Relaxed surfaces of Ta6O13Nb12Bi4 (P4/mmm)

Miller indices refer to the conventional cell with roughly a = 4.2 Å, c = 31.0 Å. A slab's termination, or an adsorbate's site, needn't be the most stable one. Unless it was free, the lattice is the bulk crystal's, which may come from another functional.

A (001) slab (4 Bi, 12 Nb, 13 O and 6 Ta atoms, net moment 0.3 μB), relaxed in r2SCAN with the first 23 atoms held:
35
Lattice="4.222 0 0 0 4.222 0 0 0 43.1562" pbc="T T F"
Bi 2.111 2.111 11.937
Bi 0 0 14.647
Ta 2.111 0 16.799
Ta 0 2.111 16.799
O 2.111 2.111 16.895
O 2.111 0 18.845
O 0 2.111 18.845
Nb 0 0 18.857
Nb 2.111 0 20.979
Nb 0 2.111 20.979
O 2.111 2.111 20.959
Nb 0 0 23.091
O 2.111 0 23.089
O 0 2.111 23.089
Ta 2.111 0 25.176
Ta 0 2.111 25.176
O 2.111 2.111 25.176
Nb 0 0 27.262
O 2.111 0 27.264
O 0 2.111 27.264
Nb 2.111 0 29.374
Nb 0 2.111 29.374
O 2.111 2.111 29.394
Bi 2.111 2.111 7.433
Nb 0 0 7.93
Nb 2.111 0 9.713
Nb 0 2.111 9.713
Nb 0 0 11.567
Nb 0 0 31.471
O 2.111 0 31.5
O 0 2.111 31.5
O 2.111 2.111 33.438
Ta 2.111 0 33.563
Ta 0 2.111 33.563
Bi 0 0 35.751
